Relaxed point defects in Ba3Bi2P4O16 (C2/c)

Each is one defect in a periodic cell, named by the atoms that it adds and removes. Nearby atoms may have rearranged, and its site needn't be the most stable one. Unless it was free, the lattice is the bulk crystal's, which may come from another functional.

Bi in place of one Ba atom (Ba11Bi9O64P16, charge +1), loosely relaxed in r2SCAN:
100
Lattice="-10.2367 -4.4006 -0.0206 -7.2322 4.4006 -8.2308 3.0045 -8.8011 -8.2103" pbc="T T T"
O -13.275 -7.901 -15.948
O -10.905 -7.004 -15.862
O -6.718 -6.131 -14.669
Ba -9.376 -5.006 -14.634
Bi -5 -3.762 -14.374
O -12.099 -5.083 -13.626
O -8.861 -7.584 -13.443
O -14.286 -6.295 -13.325
O -9.268 -2.599 -13.003
O -6.892 -3.491 -12.864
O -12.095 -7.504 -12.813
P -12.818 -6.194 -12.818
P -3.514 -6.199 -12.573
O -4.259 -7.565 -12.388
O -4.444 -5.008 -12.284
P -7.93 -2.5 -12.297
O -7.334 -1.054 -12.293
P -8.803 -7.111 -11.948
O -2.216 -6.146 -11.785
O -9.338 -5.713 -11.842
O -7.308 -7.247 -11.576
O -12.903 -5.675 -11.335
O -9.599 -8.154 -11.103
Bi -4.669 -9.306 -10.819
O -8.148 -2.749 -10.763
Bi -4.657 -0.534 -10.756
Ba -0.678 -8.2 -10.503
Ba -10.798 -3.88 -10.517
Ba -6.422 -4.899 -10.323
Ba -2.061 -3.845 -10.053
O -4.639 -2.728 -9.888
Bi -8.271 -9.328 -9.795
Bi -8.326 -0.498 -9.761
O -3.344 -8.153 -9.45
O -13.543 -3.763 -9.476
O -10.36 -1.259 -9.366
O -0.033 -5.668 -9.236
O -5.631 -7.208 -9.013
O -5.607 1.542 -9.03
O -10.819 -6.274 -8.86
O -3.577 -5.698 -8.78
O -13.826 -1.316 -8.765
P -14.358 -2.714 -8.654
P -4.136 -7.085 -8.641
O -8.526 -5.245 -8.624
P -5.033 -11.302 -8.303
O -5.626 -9.856 -8.285
P -4.893 -2.543 -8.343
O -5.569 -1.121 -8.321
O -8.82 -7.741 -8.154
O -8.724 1.238 -8.217
P -9.485 -6.311 -8.13
P -9.463 2.605 -8.011
O -5.84 -3.62 -7.853
P -10.297 -1.695 -7.848
O -0.842 -7.494 -7.749
P -0.135 -6.177 -7.749
O -10.834 -3.094 -7.726
O -3.556 -2.558 -7.621
O -8.801 -1.547 -7.492
O 1.329 -6.256 -7.226
O -14.318 -3.173 -7.154
O -4.094 -7.521 -7.129
O -0.867 -5.06 -6.959
O -11.104 -0.645 -7.039
Bi -6.147 0.501 -6.774
Bi -6.157 -8.228 -6.745
O -9.751 -6.099 -6.591
Ba -12.326 -4.925 -6.377
Ba -7.977 -3.905 -6.175
Ba -3.624 -4.94 -5.962
Ba -13.833 -0.584 -5.994
O -6.215 2.669 -5.903
O -6.208 -6.107 -5.767
Bi -9.821 -8.228 -5.614
Bi -9.799 0.513 -5.592
O -4.856 -0.63 -5.31
O -1.643 -3.108 -5.204
O -7.162 -1.535 -4.89
O -12.401 -2.557 -4.695
O -5.134 -3.085 -4.636
O -10.118 -3.627 -4.496
P -5.671 -1.687 -4.516
O -7.134 -7.746 -4.198
P -6.454 -6.322 -4.223
P -11.051 -2.543 -3.993
O -10.373 -1.124 -4.028
O -7.4 -5.25 -3.716
P -1.632 -2.681 -3.688
O -2.189 -1.294 -3.552
O -5.107 -6.301 -3.517
O -0.148 -2.818 -3.284
O -5.635 -1.258 -2.995
O -2.443 -3.755 -2.905
O -11.297 -2.723 -2.448
Ba -9.532 -4.908 -2.029
Ba -5.15 -3.851 -1.848
O -7.839 -2.736 -1.634
O -3.554 -1.748 -0.527
O -1.311 -0.609 -0.101

P in place of one O atom (Ba12Bi8O63P17, charge +1), loosely relaxed in r2SCAN:
100
Lattice="-10.2367 -4.4006 -0.0206 -7.2322 4.4006 -8.2308 3.0045 -8.8011 -8.2103" pbc="T T T"
O -13.129 -8.019 -16.15
O -10.831 -6.996 -15.925
O -6.744 -6.089 -14.765
Ba -9.356 -4.933 -14.647
Ba -4.998 -3.927 -14.453
Ba -10.885 -9.288 -14.188
O -3.249 -6.086 -14.074
O -8.853 -7.536 -13.481
O -11.872 -4.852 -13.502
O -12.718 -7.272 -13.105
O -9.436 -2.679 -12.884
P -12.804 -5.806 -12.763
O -7.01 -3.406 -12.734
P -3.409 -6.238 -12.517
O -3.945 -7.721 -12.441
P -8.09 -2.482 -12.206
O -7.664 -0.977 -12.249
P -8.787 -7.109 -11.969
O -4.413 -5.231 -12.007
O -2.041 -6.103 -11.868
O -9.296 -5.704 -11.829
O -7.311 -7.279 -11.57
O -9.636 -8.161 -11.191
O -12.786 -5.61 -11.216
Bi -4.597 -9.322 -10.844
O -8.25 -2.696 -10.656
Ba -0.625 -8.206 -10.496
Ba -10.779 -3.885 -10.468
Ba -6.515 -4.887 -10.36
Bi -4.705 -0.629 -10.321
Ba -2.055 -3.81 -10.162
Bi -8.339 -9.347 -9.79
O -4.628 -2.815 -9.771
Bi -8.382 -0.456 -9.794
O -3.18 -8.169 -9.526
O -5.409 -7.146 -9.298
O -0.15 -5.611 -9.327
O -10.372 -1.281 -9.337
O -13.445 -3.835 -9.215
O -5.527 1.449 -9.067
O -10.801 -6.293 -8.908
O -3.349 -5.686 -8.869
P -3.95 -7.049 -8.775
O -13.803 -1.345 -8.688
O -8.561 -5.157 -8.606
P -14.334 -2.736 -8.537
P -4.935 -11.361 -8.416
O -5.581 -9.93 -8.384
O -8.747 -7.654 -8.178
P -4.847 -2.693 -8.202
O -8.911 1.117 -8.194
P -9.49 -6.266 -8.144
O -5.524 -1.262 -8.147
P -9.569 2.539 -8.109
P -0.09 -6.099 -7.827
P -10.32 -1.706 -7.82
O -0.634 -7.494 -7.734
O -5.776 -3.79 -7.744
O -10.839 -3.106 -7.689
O -8.829 -10.384 -7.498
O -3.494 -2.697 -7.534
O -8.846 -1.539 -7.405
O -4.011 -7.464 -7.267
Bi -6.174 -8.125 -7.124
O -0.923 -5.088 -6.987
O -14.397 -3.113 -7.02
O -11.164 -0.652 -7.041
O -9.803 -6.058 -6.618
Bi -6.174 0.459 -6.562
Ba -12.354 -4.9 -6.371
Ba -8.021 -3.906 -6.162
Ba -3.623 -5.04 -5.934
O -6.298 -6.275 -5.741
Bi -9.825 0.493 -5.688
Bi 0.205 -3.804 -5.58
O -4.788 -0.743 -5.32
O -1.846 -3.071 -5.168
P -7.481 -9.256 -4.941
O -7.099 -1.573 -4.917
O -12.39 -2.521 -4.735
O -5.143 -3.195 -4.62
O -10.144 -3.66 -4.501
P -5.62 -1.778 -4.503
P -6.467 -6.369 -4.205
O -10.312 -1.143 -4.121
O -7.185 -7.841 -3.979
P -11.041 -2.526 -4.038
O -7.474 -5.361 -3.733
P -1.754 -2.637 -3.664
O -5.148 -6.355 -3.49
O -2.266 -1.237 -3.548
O -0.264 -2.788 -3.284
O -5.567 -1.324 -3.006
O -2.547 -3.683 -2.828
O -11.28 -2.678 -2.483
Ba -9.534 -4.929 -2.066
Ba -5.129 -3.846 -1.763
O -7.705 -2.737 -1.75
O -3.7 -1.809 -0.543
O -1.393 -0.787 -0.39

P in place of one O atom (Ba12Bi8O63P17, charge +3), loosely relaxed in r2SCAN:
100
Lattice="-10.2367 -4.4006 -0.0206 -7.2322 4.4006 -8.2308 3.0045 -8.8011 -8.2103" pbc="T T T"
O -12.967 -8.194 -16.022
O -10.81 -6.962 -15.7
O -6.716 -6.101 -14.728
Ba -9.293 -4.982 -14.588
Ba -4.895 -3.882 -14.337
O -3.085 -6.094 -13.903
O -8.857 -7.591 -13.479
O -12.294 -4.796 -13.056
O -14.629 -5.728 -13.013
O -9.329 -2.577 -12.922
O -7.029 -3.602 -12.746
O -7.321 -1.075 -12.52
O -12.652 -7.239 -12.409
P -3.334 -6.288 -12.363
P -13.224 -5.848 -12.395
O -4.046 -7.693 -12.335
P -7.949 -2.492 -12.282
P -8.804 -7.168 -11.969
O -4.24 -5.19 -11.851
O -9.296 -5.759 -11.839
O -1.99 -6.318 -11.659
O -7.325 -7.354 -11.558
Bi -5.614 0.038 -11.294
O -9.62 -8.242 -11.184
Bi -4.613 -9.319 -10.745
Ba -10.657 -3.773 -10.684
O -8.124 -2.614 -10.723
Ba -6.467 -5.014 -10.422
P -13.316 -5.649 -10.08
Ba -1.957 -4.156 -10.009
Bi -8.209 -9.377 -9.917
O -4.558 -1.986 -9.895
O -13.509 -4.047 -9.65
Bi -8.394 -0.562 -9.561
O -15.709 -2.907 -9.455
O 0.049 -5.83 -9.398
O -10.442 -1.272 -9.38
O -3.307 -8.282 -9.336
O -10.716 -6.259 -9.122
O -5.601 -7.355 -8.985
O -13.585 -1.595 -8.929
P -14.32 -2.881 -8.814
O -3.559 -5.828 -8.668
O -8.465 -5.185 -8.699
P -4.129 -7.208 -8.549
O -8.808 -7.71 -8.269
P -9.456 -6.254 -8.304
O -5.753 -3.628 -8.266
P -5.02 -2.328 -8.278
P -4.922 -11.364 -8.175
O -5.968 -1.149 -8.058
O -8.845 1.094 -8.105
P -9.505 2.53 -8.066
O -5.737 -10.053 -7.951
P -0.094 -6.172 -7.879
P -10.448 -1.76 -7.876
O -10.97 -3.158 -7.819
O -0.701 -7.526 -7.733
O -3.71 -2.314 -7.549
O -8.942 -1.62 -7.506
O -14.411 -3.34 -7.352
O -8.948 -10.366 -7.275
O -0.997 -5.009 -7.292
O -4.111 -7.639 -7.031
O -11.215 -0.71 -7.04
O -9.805 -6.084 -6.774
Bi -6.168 -8.265 -6.626
Bi -6.219 0.495 -6.465
Ba -12.291 -4.919 -6.289
Ba -7.941 -3.875 -6.304
Bi -9.808 -8.272 -6.12
Ba -13.844 -0.582 -6.029
Ba -3.555 -4.999 -5.928
O -6.199 -6.008 -5.803
Bi -9.835 0.472 -5.688
O -1.565 -3.161 -5.265
O -4.734 -0.536 -5.212
O -6.993 -1.521 -5.102
O -12.381 -2.585 -4.768
O -4.962 -3.047 -4.701
O -10.083 -3.628 -4.635
P -5.563 -1.687 -4.545
P -6.458 -6.11 -4.259
O -7.336 -7.432 -4.204
P -11.02 -2.565 -4.094
O -10.359 -1.14 -4.115
O -7.277 -4.934 -3.768
P -1.519 -2.777 -3.756
O -5.127 -6.248 -3.551
O -2.005 -1.367 -3.577
O -0.008 -2.846 -3.327
O -5.647 -1.331 -3.018
O -2.313 -3.818 -2.939
O -11.212 -2.758 -2.543
Ba -3.552 0.418 -2.26
Ba -9.469 -4.813 -2.097
Ba -5.126 -3.847 -1.891
O -7.695 -2.6 -1.524
O -3.615 -1.863 -0.546
O -1.321 -0.805 -0.341

P in place of one O atom (Ba12Bi8O63P17, charge +5), loosely relaxed in r2SCAN:
100
Lattice="-10.2367 -4.4006 -0.0206 -7.2322 4.4006 -8.2308 3.0045 -8.8011 -8.2103" pbc="T T T"
O -12.723 -7.874 -15.575
O -6.535 -5.984 -14.95
Ba -9.235 -4.654 -14.506
Ba -10.92 -9.366 -13.989
O -3.314 -6.093 -13.947
Ba -4.835 -3.829 -13.863
O -11.994 -5.1 -13.673
O -8.935 -7.275 -13.485
O -14.36 -5.694 -13.155
O -9.288 -2.393 -13.009
O -12.548 -7.445 -12.776
P -12.882 -5.972 -12.749
O -7.134 -3.626 -12.678
O -4.045 -7.818 -12.399
P -3.474 -6.345 -12.414
P -8.01 -2.475 -12.207
O -7.211 -1.117 -12.161
P -9.021 -6.865 -11.982
O -2.102 -6.216 -11.776
O -9.484 -5.461 -11.843
O -4.479 -5.386 -11.812
O -7.572 -7.108 -11.425
O -12.765 -5.474 -11.268
O -9.863 -7.936 -11.225
Bi -4.592 -9.437 -10.983
O -8.324 -2.641 -10.675
Bi -14.787 -4.848 -10.633
Ba -6.517 -4.851 -10.168
Ba -10.81 -3.785 -10.245
Ba -2.189 -3.797 -10.061
Bi -8.288 -8.774 -9.927
O -4.723 -2.68 -9.876
Bi -8.198 -0.488 -9.887
O -3.4 -8.22 -9.597
O -10.298 -9.876 -9.406
O -13.4 -3.838 -9.186
O -5.687 -7.292 -9.071
O -10.203 -1.139 -9.149
P -7.89 -12.061 -9.02
O -5.479 1.429 -8.953
P -4.175 -7.164 -8.756
O -3.614 -5.777 -8.849
O -13.777 -1.331 -8.752
O -10.889 -6.293 -8.661
P -5.724 -11.488 -8.58
O -8.678 -5.096 -8.571
O -8.405 1.56 -8.582
O -5.982 -9.992 -8.494
P -14.259 -2.731 -8.498
P -4.882 -2.571 -8.309
P -9.353 2.676 -8.254
O -8.727 -7.603 -8.17
O -5.509 -1.148 -8.152
O -0.764 -7.54 -8.121
P -0.047 -6.241 -8.07
O -8.631 -11.084 -8.028
P -9.519 -6.232 -8.021
O -5.825 -3.654 -7.819
O -3.504 -2.673 -7.681
P -10.299 -1.478 -7.63
O -10.738 -2.899 -7.437
O -4.079 -7.641 -7.255
O -14.294 -3.059 -6.972
O -8.92 -1.147 -6.998
O -11.254 -0.408 -6.971
O -0.277 -5.401 -6.852
Bi -6.111 -8.279 -6.762
Bi -6.108 0.466 -6.661
O -9.647 -6.109 -6.467
Ba -12.364 -5.045 -6.486
Ba -7.972 -3.806 -6.239
Ba -3.598 -5 -6.092
O -6.147 -6.292 -5.734
Bi -9.884 0.622 -5.593
Bi -9.647 -8.257 -5.438
O -1.548 -3.294 -5.314
O -4.731 -0.597 -5.216
O -6.963 -1.647 -5.002
O -4.817 -3.098 -4.719
P -5.493 -1.782 -4.556
O -12.343 -2.692 -4.541
O -9.954 -3.612 -4.298
P -6.329 -6.217 -4.178
P -10.968 -2.577 -3.982
O -6.976 -4.863 -3.878
O -10.437 -1.134 -3.922
O -7.365 -7.324 -3.787
P -1.634 -2.807 -3.824
O -2.174 -1.421 -3.724
O -4.992 -6.351 -3.485
O -0.138 -2.936 -3.375
O -2.393 -3.879 -2.986
O -5.599 -1.469 -2.998
Ba -3.819 0.509 -2.597
Ba -8.995 -5.392 -2.406
O -11.327 -2.894 -2.249
Ba -5.017 -3.993 -1.969
O -7.878 -2.975 -1.59
O -3.374 -1.577 -0.803
O -1.088 -0.307 -0.439

P in place of one O atom (Ba12Bi8O63P17, charge -1), loosely relaxed in r2SCAN:
100
Lattice="-10.2367 -4.4006 -0.0206 -7.2322 4.4006 -8.2308 3.0045 -8.8011 -8.2103" pbc="T T T"
O -13.161 -8.025 -16.09
O -10.91 -6.924 -15.799
O -6.848 -6.177 -14.893
Ba -9.393 -4.941 -14.605
Ba -5.089 -4.14 -14.548
Ba -10.857 -9.325 -14.173
O -3.197 -6.09 -14.008
O -8.87 -7.571 -13.441
O -11.951 -4.831 -13.442
P -14.725 -5.862 -13.341
O -9.466 -2.614 -12.896
O -12.064 -7.317 -12.81
O -7.145 -3.593 -12.792
P -12.732 -5.971 -12.701
P -3.402 -6.228 -12.457
O -4.069 -7.639 -12.332
O -7.508 -1.102 -12.256
P -8.099 -2.556 -12.233
O -4.334 -5.125 -11.992
P -8.792 -7.107 -11.933
O -2.042 -6.17 -11.781
O -9.317 -5.704 -11.816
O -7.284 -7.236 -11.619
O -12.785 -5.59 -11.17
O -9.586 -8.133 -11.089
Bi -4.64 -9.222 -10.768
Bi -4.667 -0.478 -10.809
O -8.274 -2.769 -10.682
Ba -10.844 -3.836 -10.49
Ba -6.45 -4.907 -10.318
Ba -2.094 -3.798 -10.083
O -4.736 -2.681 -9.862
Bi -8.343 -0.535 -9.805
Bi -8.323 -9.405 -9.686
O -3.213 -8.211 -9.423
O -0.216 -5.645 -9.38
O -13.475 -3.698 -9.358
O -5.463 -7.243 -9.251
O -10.382 -1.271 -9.346
O -5.587 1.572 -8.942
O -10.808 -6.291 -8.77
O -3.458 -5.723 -8.814
P -4.04 -7.103 -8.679
O -13.838 -1.263 -8.686
O -8.49 -5.297 -8.578
P -14.33 -2.685 -8.581
P -5.007 -11.303 -8.303
P -4.912 -2.573 -8.307
O -8.913 1.058 -8.281
O -5.709 -9.901 -8.207
P -9.622 2.445 -8.233
O -8.827 -7.779 -8.068
P -9.466 -6.334 -8.058
O -5.654 -1.213 -8.113
P -0.127 -6.188 -7.904
O -0.719 -7.564 -7.808
O -5.775 -3.734 -7.832
P -10.314 -1.713 -7.838
O -8.836 -10.583 -7.704
O -10.833 -3.118 -7.717
O -3.536 -2.583 -7.655
O -8.831 -1.57 -7.456
O -4.055 -7.493 -7.177
O -14.305 -3.131 -7.069
O -0.826 -5.174 -6.965
O -11.142 -0.682 -7.018
Bi -6.116 0.485 -6.698
Bi -6.198 -8.271 -6.647
O -9.703 -6.103 -6.522
Ba -12.322 -4.965 -6.421
Ba -7.944 -3.888 -6.185
Ba -3.641 -4.98 -5.994
O -6.23 -6.06 -5.66
Bi 0.408 -3.907 -5.568
Bi -9.836 0.486 -5.634
O -4.771 -0.591 -5.278
O -1.681 -3.165 -5.235
O -7.075 -1.513 -5.029
O -5.056 -3.056 -4.688
O -12.381 -2.578 -4.723
O -10.101 -3.651 -4.512
P -5.623 -1.674 -4.546
P -6.432 -6.139 -4.109
O -10.338 -1.149 -4.115
P -11.029 -2.55 -4.032
O -7.233 -7.443 -3.887
O -7.26 -4.937 -3.66
P -1.649 -2.715 -3.732
O -2.187 -1.319 -3.634
O -5.06 -6.156 -3.449
O -0.164 -2.845 -3.315
O -5.639 -1.279 -3.03
O -2.459 -3.757 -2.91
O -11.259 -2.721 -2.48
Ba -3.633 0.529 -2.354
Ba -9.455 -4.923 -2.084
Ba -5.186 -3.851 -1.884
O -7.755 -2.631 -1.634
O -3.738 -1.911 -0.687
O -1.459 -0.866 -0.511

P in place of one O atom (Ba12Bi8O63P17, charge -3), loosely relaxed in r2SCAN:
100
Lattice="-10.2367 -4.4006 -0.0206 -7.2322 4.4006 -8.2308 3.0045 -8.8011 -8.2103" pbc="T T T"
O -13.142 -8.051 -16.157
O -10.875 -6.954 -15.895
O -6.652 -6.222 -14.934
Ba -9.334 -4.993 -14.698
Ba -4.989 -4.005 -14.511
Ba -10.802 -9.292 -14.087
O -3.248 -6.069 -13.998
O -11.941 -5.048 -13.689
O -8.776 -7.522 -13.45
P -14.77 -5.63 -13.154
O -12.4 -7.502 -13.063
O -7.217 -3.533 -13.012
O -9.646 -2.857 -12.895
P -12.707 -6.049 -12.753
O -7.918 -1.104 -12.461
P -3.42 -6.216 -12.448
O -4.052 -7.633 -12.297
P -8.244 -2.643 -12.344
O -4.365 -5.129 -11.966
P -8.719 -7.11 -11.934
O -2.049 -6.13 -11.791
O -9.181 -5.688 -11.796
O -7.25 -7.318 -11.527
O -12.569 -2.015 -11.538
O -12.362 -5.759 -11.305
O -9.598 -8.132 -11.159
Bi -4.623 -9.269 -10.773
O -8.213 -2.849 -10.802
Bi -4.894 -0.409 -10.628
Ba -10.81 -3.863 -10.386
Ba -6.474 -4.913 -10.342
Bi -7.993 -0.454 -10.167
Ba -2.124 -3.771 -10.086
O -4.811 -2.759 -9.823
Bi -8.306 -9.38 -9.716
O -3.19 -8.255 -9.382
O -0.198 -5.599 -9.398
O -5.415 -7.211 -9.277
O -10.496 -1.387 -9.274
O -13.156 -3.606 -8.96
O -5.405 1.49 -8.857
O -3.376 -5.75 -8.813
P -4.005 -7.108 -8.678
O -10.782 -6.296 -8.725
O -8.472 -5.287 -8.558
O -13.852 -1.178 -8.568
O -8.569 1.237 -8.493
P -4.98 -11.348 -8.391
P -14.172 -2.643 -8.404
O -5.688 -9.948 -8.335
P -4.901 -2.666 -8.268
P -9.434 2.498 -8.288
O -8.791 -7.764 -8.046
P -9.436 -6.329 -8.024
O -5.6 -1.308 -7.969
P -0.112 -6.132 -7.917
O -0.733 -7.495 -7.821
O -5.751 -3.838 -7.775
P -10.266 -1.675 -7.803
O -8.816 -10.547 -7.729
O -3.493 -2.705 -7.685
O -10.565 -3.126 -7.474
O -8.828 -1.343 -7.327
O -4.068 -7.465 -7.168
O -0.797 -5.103 -6.995
O -11.16 -0.654 -6.984
O -14.311 -3.004 -6.872
Bi -6.216 -8.322 -6.69
Bi -6.121 0.535 -6.735
O -9.666 -6.087 -6.49
Ba -12.333 -4.908 -6.503
Ba -7.976 -3.797 -6.193
Ba -3.641 -4.995 -5.936
Bi -9.745 0.406 -5.693
O -6.435 -6.314 -5.547
Bi 0.364 -3.847 -5.494
O -1.729 -3.04 -5.367
O -4.825 -0.54 -5.262
O -7.134 -1.464 -4.926
O -5.123 -3.024 -4.83
O -12.332 -2.58 -4.688
P -5.647 -1.651 -4.552
O -10.09 -3.732 -4.423
O -10.248 -1.207 -4.127
P -6.666 -6.167 -3.996
P -10.982 -2.583 -3.995
P -1.937 -2.689 -3.848
O -7.173 -4.749 -3.732
O -2.339 -1.249 -3.739
O -7.822 -7.106 -3.566
O -0.491 -2.907 -3.256
O -2.841 -3.734 -3.239
O -5.595 -1.32 -3.018
O -11.23 -2.698 -2.443
Ba -3.636 0.561 -2.341
Ba -9.386 -5.051 -2.09
Ba -5.122 -3.91 -1.836
O -7.727 -2.709 -1.715
O -3.583 -1.934 -0.699
O -1.431 -0.661 -0.508

P in place of one O atom (Ba12Bi8O63P17, charge +2, atomic moments summing to 0.6 μB), loosely relaxed in r2SCAN:
100
Lattice="-10.2367 -4.4006 -0.0206 -7.2322 4.4006 -8.2308 3.0045 -8.8011 -8.2103" pbc="T T T"
O -13.145 -7.966 -16.16
O -10.838 -6.956 -15.94
O -6.735 -6.087 -14.765
Ba -9.313 -4.938 -14.603
Ba -5.003 -3.946 -14.465
Ba -10.869 -9.28 -14.176
O -3.232 -6.071 -14.061
O -8.836 -7.534 -13.478
O -11.887 -4.898 -13.504
P -14.729 -4.942 -13.156
O -12.695 -7.32 -13.068
O -9.398 -2.651 -12.889
P -12.782 -5.856 -12.736
O -6.975 -3.395 -12.716
O -3.928 -7.74 -12.476
P -3.406 -6.244 -12.505
P -8.056 -2.464 -12.2
O -7.603 -0.964 -12.236
P -8.771 -7.119 -11.962
O -4.43 -5.267 -11.985
O -2.046 -6.112 -11.846
O -9.271 -5.71 -11.818
O -7.302 -7.303 -11.545
O -9.632 -8.175 -11.203
O -12.805 -5.62 -11.207
Bi -4.629 -9.379 -10.921
O -8.239 -2.681 -10.652
Ba -0.636 -8.197 -10.466
Ba -10.763 -3.903 -10.461
Ba -6.536 -4.869 -10.354
Bi -4.758 -0.623 -10.226
Ba -2.05 -3.824 -10.144
Bi -8.333 -9.352 -9.812
O -4.62 -2.819 -9.75
Bi -8.395 -0.456 -9.791
O -3.29 -8.085 -9.603
O -10.379 -1.293 -9.35
O -0.138 -5.605 -9.311
O -13.461 -3.837 -9.219
O -5.533 -7.109 -9.079
O -5.52 1.445 -9.084
O -10.745 -6.358 -8.952
O -3.446 -5.645 -8.824
P -3.995 -7.026 -8.742
O -13.809 -1.331 -8.705
O -8.576 -5.112 -8.612
P -14.334 -2.718 -8.536
P -4.936 -11.331 -8.436
O -5.573 -9.885 -8.447
O -8.626 -7.617 -8.195
P -9.45 -6.272 -8.168
P -4.823 -2.707 -8.181
O -8.945 1.111 -8.199
O -5.465 -1.24 -8.148
P -9.573 2.546 -8.111
P -0.077 -6.079 -7.807
P -10.343 -1.709 -7.83
O -0.64 -7.468 -7.705
O -5.789 -3.757 -7.708
O -10.868 -3.106 -7.697
O -8.82 -10.371 -7.469
O -3.471 -2.713 -7.52
O -8.872 -1.538 -7.401
O -3.987 -7.512 -7.246
Bi -6.106 -8.142 -7.146
O -11.186 -0.643 -7.064
O -0.912 -5.048 -6.988
O -14.405 -3.096 -7.024
O -9.804 -6.074 -6.647
Bi -6.187 0.494 -6.519
Ba -12.351 -4.886 -6.347
Ba -8.05 -3.904 -6.17
Ba -3.6 -5.032 -5.904
O -6.265 -6.246 -5.813
Bi -9.829 0.481 -5.718
Bi 0.204 -3.76 -5.579
O -4.794 -0.751 -5.327
O -1.834 -3.06 -5.163
O -7.097 -1.597 -4.895
O -12.392 -2.511 -4.75
O -5.12 -3.198 -4.59
O -10.166 -3.686 -4.511
P -5.606 -1.785 -4.494
P -6.467 -6.392 -4.286
O -7.212 -7.898 -4.16
P -11.045 -2.536 -4.051
O -10.291 -1.165 -4.142
O -7.503 -5.434 -3.79
P -1.764 -2.629 -3.651
O -5.174 -6.432 -3.539
O -2.305 -1.242 -3.538
O -0.275 -2.767 -3.269
O -5.572 -1.309 -3
O -2.552 -3.697 -2.838
O -11.288 -2.68 -2.497
Ba -9.534 -4.916 -2.077
O -7.703 -2.733 -1.77
Ba -5.11 -3.829 -1.739
O -3.709 -1.78 -0.535
O -1.385 -0.795 -0.396

P in place of one O atom (Ba12Bi8O63P17, charge +4, atomic moments summing to 0.7 μB), relaxed in r2SCAN:
100
Lattice="-10.2367 -4.4006 -0.0206 -7.2322 4.4006 -8.2308 3.0045 -8.8011 -8.2103" pbc="T T T"
O -12.718 -7.796 -15.632
O -6.498 -5.616 -14.952
Ba -9.192 -4.638 -14.449
Ba -10.862 -9.31 -13.965
O -3.229 -6.014 -13.963
Ba -4.815 -3.785 -13.834
O -11.999 -5.06 -13.651
O -8.821 -7.281 -13.478
O -14.368 -5.659 -13.142
O -9.282 -2.382 -12.92
O -12.551 -7.41 -12.779
P -12.889 -5.937 -12.742
O -7.125 -3.607 -12.592
O -3.723 -7.822 -12.443
P -3.364 -6.289 -12.434
P -7.996 -2.45 -12.125
O -7.195 -1.104 -12.095
P -8.984 -6.892 -11.978
O -9.519 -5.504 -11.872
O -2.017 -6.045 -11.775
O -4.477 -5.465 -11.828
O -9.856 -7.991 -11.289
O -7.608 -7.079 -11.274
O -12.783 -5.458 -11.253
Bi -4.662 -9.377 -11.191
Bi -14.81 -4.824 -10.622
O -8.32 -2.621 -10.592
Ba -10.809 -3.819 -10.3
Ba -6.492 -4.85 -10.15
Ba -2.162 -3.777 -10.052
Bi -8.28 -8.801 -9.946
O -4.703 -2.664 -9.884
O -3.509 -8.187 -9.689
Bi -8.317 -0.497 -9.722
O -10.319 -9.866 -9.377
O -13.386 -3.795 -9.208
O -10.372 -1.163 -9.138
P -7.906 -12.075 -9.034
O -5.736 -7.233 -8.978
O -5.457 1.479 -8.931
P -4.199 -7.157 -8.765
O -3.631 -5.769 -8.849
O -13.752 -1.289 -8.753
O -10.856 -6.319 -8.668
P -5.764 -11.429 -8.643
O -8.614 -5.184 -8.551
O -6.042 -9.938 -8.544
P -14.227 -2.691 -8.5
O -8.431 1.577 -8.395
P -4.867 -2.549 -8.318
O -5.46 -1.107 -8.184
P -9.317 2.79 -8.194
O -8.749 -7.675 -8.108
O -0.866 -7.53 -8.148
P -0.098 -6.262 -8.066
O -8.695 -11.164 -8.018
P -9.496 -6.285 -7.997
O -5.833 -3.604 -7.818
O -3.492 -2.673 -7.684
O -10.639 -3.116 -7.554
P -10.324 -1.652 -7.644
O -4.049 -7.674 -7.279
O -8.88 -1.281 -7.196
O -14.239 -3.025 -6.974
Bi -6.119 -8.25 -6.791
O -0.296 -5.458 -6.814
O -11.271 -0.781 -6.777
Bi -6.051 0.508 -6.659
Ba -12.331 -5.065 -6.468
O -9.664 -6.13 -6.446
Ba -7.98 -3.843 -6.253
Ba -3.588 -5.023 -6.1
Bi -9.808 0.657 -5.861
O -6.152 -6.261 -5.752
Bi -9.653 -8.282 -5.414
O -1.567 -3.339 -5.265
O -4.679 -0.655 -5.282
O -6.955 -1.62 -5.1
O -4.859 -3.135 -4.752
O -12.404 -2.775 -4.55
P -5.494 -1.796 -4.612
O -10.006 -3.637 -4.297
P -6.336 -6.207 -4.195
O -6.977 -4.853 -3.878
P -11.048 -2.63 -3.946
O -7.367 -7.313 -3.802
P -1.651 -2.822 -3.779
O -10.548 -1.208 -3.779
O -2.213 -1.442 -3.715
O -4.995 -6.34 -3.51
O -0.156 -2.921 -3.345
O -5.65 -1.471 -3.068
O -2.415 -3.874 -2.922
Ba -3.91 0.513 -2.619
Ba -8.995 -5.38 -2.424
O -11.448 -3.003 -2.244
Ba -5.057 -3.95 -2.01
O -7.933 -2.913 -1.663
O -3.309 -1.524 -0.804
O -0.95 -0.358 -0.479
